Relaxed crystal structures

MgAl2S4 (R-3m), relaxed in rev-vdW-DF2:
{"group": "R-3m", "cell": {"a": 3.699, "c": 36.625}, "sites": [["Mg", "3a", 0, 0, 0], ["Al", "6c", 0, 0, 0.2365], ["S", "6c", 0, 0, 0.1232], ["S", "6c", 0, 0, 0.2958]]}

MgHf2N2S2 (R-3m), relaxed in rev-vdW-DF2:
{"group": "R-3m", "cell": {"a": 3.601, "c": 28.22}, "sites": [["Mg", "3a", 0, 0, 0], ["Hf", "6c", 0, 0, 0.2127], ["N", "6c", 0, 0, 0.1361], ["S", "6c", 0, 0, 0.3868]]}

CaHf2O2N2 (R-3m), relaxed in rev-vdW-DF2:
{"group": "R-3m", "cell": {"a": 3.483, "c": 24.909}, "sites": [["Ca", "3a", 0, 0, 0], ["Hf", "6c", 0, 0, 0.22], ["N", "6c", 0, 0, 0.1321], ["O", "6c", 0, 0, 0.3858]]}

CaHf2O2N2 (R-3m), relaxed in rev-vdW-DF2:
{"group": "R-3m", "cell": {"a": 3.591, "c": 26.923}, "sites": [["Ca", "3a", 0, 0, 0], ["Hf", "6c", 0, 0, 0.2178], ["N", "6c", 0, 0, 0.1283], ["O", "6c", 0, 0, 0.2903]]}

CaZr2O2N2 (R-3m), relaxed in rev-vdW-DF2:
{"group": "R-3m", "cell": {"a": 3.62, "c": 26.98}, "sites": [["Ca", "3a", 0, 0, 0], ["Zr", "6c", 0, 0, 0.2182], ["N", "6c", 0, 0, 0.128], ["O", "6c", 0, 0, 0.2908]]}

CaTi2O2N2 (R-3m), relaxed in rev-vdW-DF2:
{"group": "R-3m", "cell": {"a": 3.413, "c": 25.734}, "sites": [["Ca", "3a", 0, 0, 0], ["Ti", "6c", 0, 0, 0.2159], ["N", "6c", 0, 0, 0.1283], ["O", "6c", 0, 0, 0.2864]]}

CaTi2O2N2 (R-3m), relaxed in r2SCAN:
{"group": "R-3m", "cell": {"a": 3.411, "c": 25.71}, "sites": [["Ca", "3a", 0, 0, 0], ["Ti", "6c", 0, 0, 0.216], ["N", "6c", 0, 0, 0.1282], ["O", "6c", 0, 0, 0.2863]]}

Li2MgF4 (R-3m), relaxed in rev-vdW-DF2:
{"group": "R-3m", "cell": {"a": 3.218, "c": 24.087}, "sites": [["Mg", "3a", 0, 0, 0], ["Li", "6c", 0, 0, 0.2082], ["F", "6c", 0, 0, 0.1231], ["F", "6c", 0, 0, 0.2973]]}

CaTa2N4 (R-3m), relaxed in rev-vdW-DF2:
{"group": "R-3m", "cell": {"a": 3.479, "c": 28.191}, "sites": [["Ca", "3a", 0, 0, 0], ["Ta", "6c", 0, 0, 0.2219], ["N", "6c", 0, 0, 0.128], ["N", "6c", 0, 0, 0.2857]]}

CaZr2O2N2 (Cmc21), relaxed in rev-vdW-DF2:
{"group": "Cmc2_1", "cell": {"a": 3.197, "b": 10.611, "c": 10.552}, "sites": [["Ca", "4a", 0, 0.1085, 0.25], ["Zr", "4a", 0, 0.3613, 0.0725], ["Zr", "4a", 0, 0.3727, 0.4349], ["N", "4a", 0, -0.0001, -0.0063], ["O", "4a", 0, 0.4501, 0.2483], ["N", "4a", 0, 0.2645, 0.6084], ["O", "4a", 0, 0.2626, 0.8854]]}

SrHf2O2N2 (R-3m), relaxed in rev-vdW-DF2:
{"group": "R-3m", "cell": {"a": 3.646, "c": 27.636}, "sites": [["Sr", "3a", 0, 0, 0], ["Hf", "6c", 0, 0, 0.2156], ["N", "6c", 0, 0, 0.1293], ["O", "6c", 0, 0, 0.2861]]}

ZnHf2N2S2 (R-3m), relaxed in rev-vdW-DF2:
{"group": "R-3m", "cell": {"a": 3.593, "c": 27.802}, "sites": [["Zn", "3a", 0, 0, 0], ["Hf", "6c", 0, 0, 0.1199], ["N", "6c", 0, 0, 0.1979], ["S", "6c", 0, 0, 0.385]]}

CaZr2O2N2 (Pnma), relaxed in rev-vdW-DF2:
{"group": "Pnma", "cell": {"a": 9.732, "b": 3.25, "c": 11.336}, "sites": [["Ca", "4c", 0.752, 0.25, 0.6467], ["Zr", "4c", 0.4194, 0.25, 0.1163], ["Zr", "4c", 0.4215, 0.25, 0.6175], ["N", "4c", 0.2067, 0.25, 0.1668], ["O", "4c", 0.1201, 0.25, 0.4744], ["N", "4c", 0.5274, 0.25, 0.7801], ["O", "4c", 0.4188, 0.25, 0.4295]]}
